Relaxed structures from a DFT study of an O vacancy holding one H in amorphous InGaZnO4 (cooled at 270 K/ps)

They can include metastable forms and reference structures, such as a clean host or a free molecule. Learned potentials proposed many of the starting structures, and made any amorphous part.

A periodic cell (Ga24HIn24O95Zn24, charge +1), relaxed in HSE06:
168
Lattice="12.9061 0 0 0 12.9061 0 0 0 12.9061" pbc="T T T"
Zn 2.808 3.04 0.155
Zn 5.556 3.017 0.342
O 2.556 7.104 0.282
O 4.241 1.581 0.578
Zn 7.005 7.609 0.644
O 6.238 11.963 0.6
Ga 10.68 10.38 0.733
O 10.066 4.196 0.828
O 11.301 12.072 0.856
O 12.137 6.065 1.005
O 7.358 2.769 1.079
Zn 10.463 2.278 1.268
In 1.232 5.964 1.327
O 8.939 10.376 1.308
O 11.661 9.022 1.425
In 8.017 4.691 1.476
O 5.152 7.522 1.544
Zn 0.802 2.176 1.622
In 3.249 8.535 1.635
O 1.571 10.087 1.642
O 1.806 4.008 1.773
O 9.522 0.817 2.18
O 3.995 12.209 2.171
Zn 10.992 5.242 2.327
O 8.204 7.62 2.308
Ga 4.19 1.231 2.433
Zn 7.721 1.321 2.409
O 12.026 1.719 2.368
Zn 5.931 11.829 2.539
In 1.924 12.031 2.473
Ga 11.168 12.899 2.597
O 2.203 1.23 2.657
Ga 8.289 9.427 2.698
O 1.498 7.522 2.852
In 0.119 9.138 2.994
O 4.324 3.011 3.072
O 6.571 5.224 3.088
Ga 5.136 6.464 3.051
O 6.602 10.092 3.064
O 12.703 11.709 3.113
O 5.963 0.789 3.214
O 9.173 5.035 3.261
Ga 2.861 4.107 3.354
O 3.56 5.804 3.709
O 3.783 8.853 3.698
O 12.224 4.886 3.769
Ga 7.855 6.564 3.843
Zn 5.958 3.523 3.933
O 11.67 7.737 3.927
O 7.742 2.537 4.025
O 9.471 9.858 4.063
Ga 5.526 9.15 4.219
O 6.173 7.43 4.328
O 1.774 3.388 4.609
Ga 9.042 3.687 4.623
O 2.084 12.239 4.569
O 10.63 12.498 4.617
Zn 1.987 1.455 4.713
In 12.572 3.159 4.872
Ga 12.37 6.322 4.866
In 2.462 7.705 4.879
Ga 10.289 8.421 4.898
O 7.616 12.283 4.935
O 0.853 9.309 5.05
O 10.546 2.81 5.109
O 9.016 7.147 5.127
Ga 9.223 11.388 5.141
In 12.833 12.219 5.117
Ga 6.883 1.186 5.225
O 0.15 1.269 5.658
O 5.38 10.219 5.707
O 5.811 2.812 5.756
O 1.089 6.36 5.766
Zn 10.121 1.129 5.886
In 3.633 12.146 5.875
O 8.374 4.661 6.031
O 5.478 0.131 6.157
O 11.298 6.222 6.374
O 11.053 9.18 6.404
Ga 6.694 11.412 6.408
O 2.753 1.181 6.586
O 8.19 1.507 6.582
Ga 12.877 9.671 6.624
Ga 9.492 5.962 6.682
O 8.454 10.591 6.659
Zn 4.485 1.955 6.782
O 0.222 3.675 6.903
Zn 6.7 4.045 7.004
O 3.293 7.895 6.95
O 12.77 11.459 7.015
Ga 1.289 5.132 7.143
O 5.835 5.74 7.174
O 2.919 10.847 7.185
O 10.161 12.856 7.477
In 4.538 9.566 7.641
O 2.982 4.775 7.684
O 8.848 7.333 7.749
In 1.129 1.809 7.825
Zn 11.961 7.175 7.93
Zn 7.029 6.938 7.95
In 9.588 9.35 7.952
O 5.921 11.069 8.099
Ga 8.685 0.78 8.197
O 0.37 8.813 8.225
In 4.24 6.389 8.264
Zn 11.778 3.908 8.406
O 10.027 4.885 8.439
O 4.471 2.344 8.648
O 0.158 5.678 8.6
Zn 2.188 8.404 8.607
O 12.123 1.903 8.668
O 5.578 8.092 8.747
In 11.833 12.614 8.683
O 7.086 3.595 8.908
Zn 2.26 11.422 8.872
Ga 3.427 3.724 9.184
Ga 8.876 3.698 9.238
O 10.902 8.057 9.244
O 7.276 0.221 9.252
O 10.885 10.765 9.319
O 1.144 12.869 9.265
O 9.429 1.982 9.37
O 1.809 2.973 9.535
O 3.194 9.843 9.503
O 8.424 9.489 9.699
In 5.997 1.772 9.819
Zn 9.559 6.729 9.797
O 2.7 6.926 9.785
Ga 6.096 11.748 9.777
O 7.556 6.525 9.984
O 4.576 4.952 10.069
In 12.312 9.426 10.199
In 0.818 6.265 10.436
Zn 11.038 1.977 10.51
In 6.817 8.396 10.524
O 4.983 0.021 10.71
Ga 9.604 10.473 10.666
O 11.709 0.147 10.867
O 11.728 3.828 10.873
In 6.692 4.893 10.932
O 5.939 10.308 10.917
Zn 0.704 3.335 11.125
O 8.822 4.125 11.075
Zn 4.109 9.367 11.074
O 0.7 10.735 11.27
In 0.807 0.109 11.404
O 0.12 7.888 11.391
O 6.456 2.83 11.485
O 10.303 6.416 11.614
O 4.964 7.578 11.601
O 8.768 11.689 11.682
O 1.572 4.968 11.806
In 3.55 5.915 11.758
Ga 10.418 4.63 11.931
O 10.716 9.591 11.902
Zn 8.237 2.44 12.158
O 9.993 1.809 12.308
Zn 10.225 12.829 12.316
O 1.149 2.011 12.5
H 5.042 7.685 12.57
In 7.324 10.423 12.75
Ga 1.793 10.483 12.702
In 4.386 12.484 12.747
In 11.47 7.644 12.757
O 3.531 9.894 12.809
O 2.211 12.318 12.813
O 4.21 4.318 12.88
O 7.111 5.747 12.886

A periodic cell (Ga24HIn24O95Zn24, charge +1), relaxed in r2SCAN:
168
Lattice="12.9061 0 0 0 12.9061 0 0 0 12.9061" pbc="T T T"
O 2.108 12.341 0.014
Zn 2.81 3.09 0.119
O 2.569 7.229 0.208
Zn 6.312 7.617 0.204
Zn 5.538 3.019 0.343
O 4.221 1.579 0.552
O 6.266 11.966 0.625
O 10.025 4.229 0.816
Ga 10.707 10.428 0.755
O 11.278 12.144 0.851
O 12.141 6.063 0.971
O 7.339 2.772 1.088
In 1.266 5.974 1.191
Zn 10.456 2.324 1.279
O 8.951 10.345 1.307
O 11.668 9.052 1.447
In 7.971 4.712 1.48
Zn 0.811 2.224 1.629
O 1.579 10.062 1.638
O 5.1 7.51 1.709
H 8.109 7.521 1.673
In 3.257 8.559 1.668
O 1.835 4.036 1.762
O 9.533 0.882 2.229
O 3.997 12.216 2.169
Zn 10.993 5.258 2.293
Ga 4.18 1.249 2.416
Zn 7.703 1.311 2.402
In 1.898 12.064 2.415
O 12.034 1.813 2.457
Ga 11.172 0.04 2.626
O 8.402 7.67 2.587
Zn 5.926 11.838 2.55
O 2.204 1.262 2.66
O 1.535 7.49 2.827
Ga 8.333 9.556 2.799
O 4.343 3.049 3.01
In 0.148 9.107 2.998
O 6.619 10.115 3.118
O 12.693 11.75 3.081
O 5.957 0.79 3.235
O 6.586 5.222 3.159
Ga 5.153 6.455 3.19
O 9.193 5.041 3.251
Ga 2.868 4.127 3.356
O 12.222 4.863 3.716
O 3.575 5.795 3.837
O 3.787 8.882 3.754
Zn 5.959 3.485 3.921
O 11.683 7.706 3.91
O 7.751 2.52 4.027
Ga 7.859 6.396 4.129
O 9.557 9.948 4.116
Ga 5.536 9.148 4.255
O 6.211 7.431 4.441
O 2.098 12.218 4.538
O 1.794 3.372 4.596
Ga 9.053 3.676 4.59
Zn 2.013 1.437 4.715
In 12.58 3.087 4.737
O 10.66 12.558 4.654
Ga 12.369 6.273 4.846
In 2.472 7.659 4.877
Ga 10.343 8.452 4.894
O 0.868 9.325 5.045
O 7.664 12.308 5.019
In 12.865 12.183 5.112
O 10.549 2.891 5.222
O 9.057 7.231 5.217
Ga 6.897 1.187 5.261
Ga 9.289 11.442 5.27
O 0.153 1.245 5.635
O 5.787 2.784 5.739
O 1.081 6.329 5.748
O 5.346 10.285 5.699
O 8.237 4.852 5.796
Zn 10.156 1.179 5.929
In 3.654 12.107 5.851
O 5.499 0.129 6.217
O 11.323 6.174 6.369
O 11.102 9.17 6.422
Ga 6.698 11.415 6.458
O 2.755 1.151 6.572
O 8.194 1.624 6.62
Ga 0.019 9.668 6.643
Ga 9.52 5.922 6.699
O 8.452 10.552 6.705
Zn 4.471 1.944 6.793
O 0.238 3.62 6.825
O 3.247 7.875 6.946
Zn 6.713 3.983 6.975
O 12.763 11.459 7.036
Ga 1.281 5.088 7.114
O 5.823 5.668 7.092
O 2.874 10.872 7.22
O 10.102 12.821 7.443
In 4.484 9.567 7.609
O 2.975 4.713 7.651
In 1.131 1.782 7.824
Zn 7.06 6.831 7.835
O 8.881 7.273 7.81
Zn 11.979 7.136 7.925
In 9.621 9.312 7.956
Zn 11.697 3.8 8.14
O 5.944 10.994 8.135
Ga 8.658 0.792 8.206
O 9.972 4.663 8.184
In 4.233 6.342 8.2
O 0.398 8.802 8.238
O 5.599 8.047 8.524
O 12.08 1.875 8.623
O 0.151 5.628 8.566
O 4.396 2.291 8.664
Zn 2.2 8.389 8.663
In 11.802 12.599 8.678
O 7.059 3.548 8.872
Zn 2.271 11.409 8.955
O 7.23 0.209 9.221
Ga 3.391 3.708 9.198
Ga 8.852 3.659 9.224
O 10.955 8.024 9.252
O 10.846 10.749 9.315
O 1.145 12.875 9.285
O 9.402 1.933 9.442
O 3.237 9.82 9.549
O 1.754 2.991 9.562
In 5.956 1.763 9.826
O 2.703 6.881 9.772
O 8.532 9.257 9.804
Ga 6.062 11.746 9.793
O 7.507 6.49 9.925
Zn 9.427 7.006 9.949
O 4.573 4.934 10.025
In 12.338 9.423 10.188
In 6.678 8.383 10.297
In 0.803 6.208 10.415
Zn 11.057 2.019 10.515
Ga 9.596 10.447 10.699
O 4.938 12.903 10.726
O 11.675 0.159 10.861
O 11.707 3.869 10.92
In 6.651 4.891 10.925
O 5.983 10.29 10.913
O 8.808 4.152 11.04
Zn 0.672 3.375 11.157
Zn 4.122 9.289 11.154
O 0.745 10.741 11.232
In 0.777 0.139 11.432
O 0.136 7.862 11.38
O 6.459 2.817 11.492
O 5.081 7.593 11.517
In 3.632 6.028 11.731
O 10.198 6.495 11.682
O 8.725 11.662 11.68
Ga 10.381 4.692 11.922
O 1.586 4.997 11.877
O 10.77 9.632 11.919
Zn 8.24 2.447 12.147
O 9.993 1.823 12.331
Zn 10.166 12.836 12.285
O 1.128 2.049 12.524
Ga 1.794 10.488 12.702
O 4.228 4.354 12.838
In 11.486 7.68 12.764
O 3.593 10.045 12.824
In 7.265 10.334 12.789
In 4.367 12.419 12.779
O 7.042 5.774 12.893

A periodic cell (Ga24HIn24O95Zn24, charge +1), relaxed in HSE06:
168
Lattice="12.9061 0 0 0 12.9061 0 0 0 12.9061" pbc="T T T"
Zn 2.814 3.084 0.12
O 2.567 7.195 0.212
Zn 6.304 7.604 0.212
Zn 5.541 3.027 0.323
O 4.231 1.587 0.559
O 6.232 11.932 0.602
O 10.024 4.23 0.801
Ga 10.693 10.395 0.756
O 11.26 12.105 0.845
O 12.158 6.067 0.984
O 7.341 2.78 1.079
Zn 10.446 2.312 1.247
In 1.273 5.955 1.187
O 8.943 10.314 1.304
O 11.681 9.036 1.442
In 7.972 4.707 1.475
Zn 0.816 2.209 1.619
H 8.215 7.504 1.647
O 5.079 7.485 1.707
In 3.251 8.539 1.659
O 1.567 10.084 1.661
O 1.839 4.034 1.762
O 9.529 0.868 2.216
O 3.978 12.22 2.162
Zn 11.004 5.234 2.29
Ga 4.179 1.244 2.417
Zn 7.705 1.319 2.402
O 12.02 1.8 2.371
Zn 5.902 11.825 2.53
In 1.9 12.056 2.458
Ga 11.179 0.051 2.584
O 8.397 7.664 2.581
O 2.202 1.249 2.66
O 1.546 7.479 2.815
Ga 8.308 9.544 2.793
O 4.325 3.031 3.04
In 0.159 9.067 2.987
O 6.601 10.105 3.118
O 12.691 11.815 3.09
O 5.955 0.783 3.211
O 9.181 5.022 3.236
O 6.584 5.21 3.156
Ga 5.151 6.444 3.19
Ga 2.861 4.123 3.361
O 3.79 8.852 3.749
O 12.197 4.868 3.754
O 3.578 5.784 3.839
Zn 5.954 3.472 3.925
O 11.683 7.717 3.921
O 7.747 2.507 4.038
Ga 7.863 6.383 4.115
O 9.518 9.93 4.122
Ga 5.532 9.131 4.259
O 6.221 7.42 4.423
O 1.77 3.38 4.589
Ga 9.047 3.67 4.588
O 2.078 12.23 4.564
Zn 1.984 1.45 4.715
O 10.633 12.543 4.671
In 12.572 3.135 4.819
Ga 12.367 6.292 4.858
In 2.474 7.66 4.88
Ga 10.331 8.451 4.895
O 0.863 9.298 5.037
O 7.642 12.295 5.024
In 12.82 12.224 5.114
O 10.539 2.874 5.206
O 9.068 7.206 5.198
Ga 6.891 1.178 5.266
Ga 9.266 11.428 5.26
O 0.141 1.271 5.638
O 5.796 2.779 5.75
O 1.087 6.331 5.747
O 5.366 10.242 5.715
O 8.253 4.845 5.801
Zn 10.132 1.165 5.928
In 3.615 12.139 5.882
O 5.467 0.121 6.186
O 11.329 6.194 6.38
O 11.093 9.177 6.416
Ga 6.686 11.404 6.448
O 2.74 1.173 6.586
O 8.188 1.581 6.622
Ga 0.01 9.676 6.626
Ga 9.529 5.923 6.7
O 8.456 10.564 6.719
Zn 4.474 1.938 6.8
O 0.25 3.641 6.867
O 3.26 7.886 6.945
Zn 6.703 4.006 6.972
O 12.754 11.465 7.014
Ga 1.286 5.114 7.133
O 5.828 5.692 7.112
O 2.888 10.871 7.226
O 10.118 12.838 7.483
In 4.496 9.578 7.614
O 2.98 4.75 7.665
In 1.139 1.793 7.848
Zn 7.064 6.865 7.845
O 8.889 7.284 7.792
Zn 11.982 7.151 7.938
In 9.625 9.318 7.955
O 5.924 11.036 8.127
Ga 8.662 0.789 8.22
Zn 11.721 3.812 8.212
O 9.984 4.67 8.188
In 4.243 6.366 8.208
O 0.395 8.827 8.232
O 5.603 8.069 8.536
O 12.105 1.871 8.638
O 0.172 5.659 8.588
Zn 2.204 8.406 8.638
O 4.42 2.317 8.665
In 11.811 12.6 8.687
O 7.07 3.561 8.866
Zn 2.281 11.407 8.959
O 7.233 0.224 9.243
Ga 3.408 3.728 9.192
Ga 8.856 3.672 9.215
O 10.952 8.047 9.251
O 10.855 10.75 9.33
O 1.149 12.868 9.288
O 9.404 1.952 9.429
O 3.24 9.823 9.547
O 1.78 2.997 9.551
In 5.965 1.776 9.823
O 2.724 6.908 9.769
O 8.531 9.253 9.795
Ga 6.056 11.761 9.793
O 7.513 6.512 9.934
O 4.581 4.949 10.029
Zn 9.432 7.03 9.961
In 12.337 9.429 10.194
In 6.677 8.396 10.309
In 0.849 6.242 10.417
Zn 11.041 2.002 10.524
O 4.942 0.019 10.726
Ga 9.601 10.422 10.701
O 11.694 0.156 10.863
O 11.703 3.849 10.913
In 6.665 4.907 10.913
O 5.97 10.297 10.892
O 8.811 4.162 11.03
Zn 0.68 3.377 11.146
Zn 4.118 9.281 11.158
O 0.73 10.732 11.257
In 0.789 0.129 11.421
O 0.13 7.866 11.368
O 6.457 2.843 11.472
O 5.087 7.582 11.511
In 3.647 6.024 11.738
O 10.224 6.489 11.681
O 8.731 11.63 11.684
Ga 10.384 4.688 11.909
O 1.591 4.999 11.85
O 10.765 9.604 11.923
Zn 8.233 2.466 12.138
O 9.968 1.8 12.314
Zn 10.169 12.816 12.283
O 1.143 2.039 12.501
Ga 1.792 10.493 12.719
O 4.222 4.356 12.832
In 11.506 7.666 12.761
O 3.555 9.973 12.841
In 7.259 10.32 12.777
In 4.364 12.455 12.769
O 7.053 5.76 12.89
O 2.151 12.336 12.868
